Relaxed structures: P63/mmc InGaO3(0001) on P-6m2 GaSe(0001)

4 cells of InGaO3(0001) on 3 of GaSe(0001), with [2-1-10] along [1-100]; the film is strained by −2.0% and −2.0% in the plane and +1.9% along its normal. The learned potential PET-MAD placed the film on the substrate, for up to three pairs of terminations. DFT then relaxed up to 6 Å on each side of the interface, with the rest of the substrate held and the rest of the film rigid, and the same atoms of each slab alone.

The interface (36 Ga, 12 In, 36 O and 24 Se atoms), relaxed in r2SCAN+rVV10:
108
Lattice="0 6.5122 0 -5.6397 -3.2561 0 0 0 64" pbc="T T F"
Se -3.761 -2.167 6.701
Se -1.881 1.089 6.701
Se -0.001 4.345 6.701
Ga -3.762 0.003 7.863
Ga -0.002 0.003 7.863
Ga -1.882 3.259 7.863
Ga -3.759 0 10.304
Ga -5.639 3.256 10.304
Ga -1.879 3.256 10.304
Se -3.76 -2.171 11.465
Se -1.88 1.085 11.465
Se 0 4.341 11.465
Se -3.76 0 14.732
Se 0 0 14.732
Se -1.88 3.256 14.732
Ga -1.88 -1.085 15.889
Ga -3.76 2.171 15.889
Ga 0 2.171 15.889
Ga -1.88 -1.085 18.32
Ga -3.76 2.171 18.32
Ga 0 2.171 18.32
Se -3.76 0 19.478
Se 0 0 19.478
Se -1.88 3.256 19.478
Se -3.76 -2.171 22.744
Se -1.88 1.085 22.744
Se 0 4.341 22.744
Ga -3.76 0 23.903
Ga 0 0 23.903
Ga -1.88 3.256 23.903
Ga -3.76 0 26.335
Ga 0 0 26.335
Ga -1.88 3.256 26.335
Se -3.76 -2.171 27.493
Se -1.88 1.085 27.493
Se 0 4.341 27.493
Se -3.76 0 30.76
Se 0 0 30.76
Se -1.88 3.256 30.76
Ga -3.758 2.176 31.923
Ga -0.004 2.172 31.921
Ga -1.878 5.421 31.91
Ga -1.874 5.407 34.337
Ga -3.756 2.175 34.359
Ga -0.01 2.165 34.357
Se -3.748 -0.005 35.462
Se -0.012 -0.005 35.492
Se -1.88 3.256 35.531
O -4.462 -1.661 38.053
O -4.471 1.6 38.052
Ga -4.421 -0.028 38.83
Ga -4.44 3.227 38.833
O -5.637 -2.762 40.346
O -3.079 -0.765 40.251
O -5.632 0.492 40.343
O -3.083 2.488 40.252
In -1.984 0.707 41.262
In -1.982 3.962 41.255
In -4.813 -1.044 41.603
In -4.814 2.212 41.605
O -1.122 2.261 42.468
O -1.123 5.514 42.468
O -3.816 0.629 42.554
O -3.816 3.885 42.553
O -4.819 -1.001 44.489
Ga -3.879 0.627 44.489
O -1.999 0.627 44.489
O -4.819 2.255 44.489
Ga -1.059 2.255 44.489
Ga -3.879 3.883 44.489
O -1.999 3.883 44.489
Ga -1.059 5.511 44.489
O -3.879 0.629 46.464
O -1.059 2.257 46.464
O -3.879 3.885 46.464
O -1.059 5.513 46.464
In -4.818 -1 47.551
In -1.998 0.628 47.551
In -4.818 2.256 47.551
In -1.998 3.884 47.551
O -2.938 -1.001 48.638
O -0.118 0.627 48.638
O -2.938 2.255 48.638
O -0.118 3.883 48.638
O -4.817 -1.001 50.614
Ga -2.938 -1 50.614
O -1.998 0.627 50.614
Ga -0.118 0.628 50.614
O -4.817 2.255 50.614
Ga -2.938 2.256 50.614
O -1.998 3.883 50.614
Ga -0.118 3.884 50.614
O -2.94 -1.001 52.545
O -2.94 2.255 52.545
O -0.118 0.626 52.63
O -0.118 3.882 52.63
In -2.027 0.627 53.577
In -2.027 3.883 53.577
In -4.775 -1.001 53.766
In -4.775 2.255 53.766
O -3.812 0.628 54.745
O -3.812 3.884 54.745
O -1.116 2.256 54.806
O -1.116 5.512 54.806
Ga -1.618 2.258 56.561
Ga -1.618 5.514 56.561
O -1.701 0.63 57.298
O -1.701 3.886 57.298

The strained slab of P63/mmc InGaO3(0001) alone (12 Ga, 12 In and 36 O atoms), relaxed in r2SCAN+rVV10:
60
Lattice="0 6.5122 0 -5.6397 -3.2561 0 0 0 33.6" pbc="T T F"
O -5.077 -1.006 7.078
O -5.077 2.25 7.078
Ga -5.149 -2.634 7.811
Ga -5.149 0.622 7.812
O -0.068 0.623 9.549
O -0.068 3.879 9.549
O -3.016 -1.006 9.599
O -3.016 2.251 9.599
In -2.048 0.623 10.584
In -2.048 3.879 10.584
In -4.798 -1.006 10.783
In -4.798 2.251 10.782
O -1.069 2.251 11.725
O -1.069 5.507 11.725
O -3.881 0.623 11.809
O -3.881 3.879 11.809
O -4.82 -1.005 13.742
Ga -3.881 0.624 13.742
O -2 0.623 13.742
O -4.82 2.251 13.742
Ga -1.061 2.252 13.742
Ga -3.881 3.88 13.742
O -2 3.879 13.742
Ga -1.061 5.508 13.742
O -3.881 0.625 15.716
O -1.061 2.253 15.716
O -3.881 3.882 15.716
O -1.061 5.51 15.716
In -4.82 -1.003 16.804
In -2 0.625 16.804
In -4.82 2.253 16.804
In -2 3.881 16.804
O -2.94 -1.005 17.891
O -0.12 0.623 17.891
O -2.94 2.252 17.891
O -0.12 3.88 17.891
O -4.819 -1.004 19.867
Ga -2.94 -1.004 19.867
O -1.999 0.624 19.867
Ga -0.12 0.625 19.867
O -4.819 2.252 19.867
Ga -2.94 2.253 19.867
O -1.999 3.88 19.867
Ga -0.12 3.881 19.867
O -2.941 -1.005 21.798
O -2.941 2.251 21.798
O -0.12 0.623 21.882
O -0.12 3.879 21.882
In -2.028 0.623 22.83
In -2.028 3.879 22.83
In -4.777 -1.005 23.019
In -4.777 2.251 23.019
O -3.814 0.624 23.997
O -3.814 3.88 23.997
O -1.118 2.252 24.058
O -1.118 5.508 24.058
Ga -1.619 2.255 25.814
Ga -1.619 5.511 25.814
O -1.703 0.627 26.551
O -1.703 3.883 26.551

The interface (36 Ga, 12 In, 36 O and 24 Se atoms), relaxed in r2SCAN+rVV10:
108
Lattice="0 6.5122 0 -5.6397 -3.2561 0 0 0 64" pbc="T T F"
Se -3.761 0.003 6.691
Se -0.001 0.003 6.691
Se -1.881 3.259 6.691
Ga -1.882 -1.083 7.852
Ga -3.762 2.173 7.852
Ga -0.002 2.173 7.852
Ga -5.639 -1.085 10.293
Ga -3.759 2.171 10.293
Ga -1.879 5.427 10.293
Se -3.76 0 11.454
Se 0 0 11.454
Se -1.88 3.256 11.454
Se -3.76 -2.171 14.721
Se -1.88 1.085 14.721
Se 0 4.341 14.721
Ga -3.76 0 15.879
Ga 0 0 15.879
Ga -1.88 3.256 15.879
Ga -3.76 0 18.311
Ga 0 0 18.311
Ga -1.88 3.256 18.311
Se -3.76 -2.171 19.469
Se -1.88 1.085 19.469
Se 0 4.341 19.469
Se -3.76 0 22.736
Se 0 0 22.736
Se -1.88 3.256 22.736
Ga -1.88 -1.085 23.893
Ga -3.76 2.171 23.893
Ga 0 2.171 23.893
Ga -1.88 -1.085 26.325
Ga -3.76 2.171 26.325
Ga 0 2.171 26.325
Se -3.76 0 27.482
Se 0 0 27.482
Se -1.88 3.256 27.482
Se -3.76 -2.171 30.749
Se -1.88 1.085 30.749
Se 0 4.341 30.749
Ga -3.755 -0.004 31.905
Ga 0 0.008 31.914
Ga -1.885 3.253 31.906
Ga -3.746 -0.017 34.336
Ga -1.895 3.239 34.338
Ga -0.001 0.009 34.351
Se -5.639 1.079 35.432
Se -1.887 1.082 35.511
Se -3.756 4.338 35.513
O -0.052 2.676 38.052
O -0.06 5.944 38.057
Ga -0.02 1.056 38.839
Ga -0.021 4.311 38.827
O -4.313 0.318 40.251
O -1.224 1.577 40.348
O -4.311 3.572 40.257
O -1.224 4.83 40.343
In -3.212 -1.466 41.26
In -3.214 1.79 41.26
In -0.404 0.038 41.607
In -0.404 3.295 41.605
O -2.353 0.087 42.469
O -2.353 3.344 42.47
O -5.046 -1.544 42.555
O -5.046 1.711 42.555
Ga -5.11 -1.548 44.491
O -3.23 -1.548 44.491
Ga -2.291 0.08 44.491
O -0.41 0.08 44.491
Ga -5.11 1.708 44.491
O -3.23 1.708 44.491
Ga -2.291 3.336 44.491
O -0.41 3.336 44.491
O -5.11 -1.546 46.466
O -2.291 0.082 46.466
O -5.11 1.71 46.466
O -2.291 3.338 46.466
In -3.23 -1.547 47.554
In -0.41 0.081 47.554
In -3.23 1.709 47.554
In -0.41 3.337 47.554
O -4.17 0.08 48.641
O -1.35 1.708 48.641
O -4.17 3.336 48.641
O -1.35 4.964 48.641
O -3.229 -1.548 50.617
Ga -4.17 0.081 50.617
O -0.409 0.08 50.617
O -3.229 1.708 50.617
Ga -1.35 1.709 50.617
Ga -4.17 3.337 50.617
O -0.409 3.337 50.617
Ga -1.35 4.965 50.617
O -4.171 0.08 52.547
O -4.171 3.336 52.547
O -1.349 1.707 52.632
O -1.349 4.964 52.632
In -3.258 -1.548 53.58
In -3.258 1.708 53.58
In -0.367 0.08 53.769
In -0.367 3.336 53.769
O -5.044 -1.547 54.747
O -5.044 1.709 54.747
O -2.348 0.081 54.808
O -2.348 3.337 54.808
Ga -2.849 0.083 56.564
Ga -2.849 3.339 56.564
O -2.933 -1.545 57.301
O -2.933 1.711 57.301
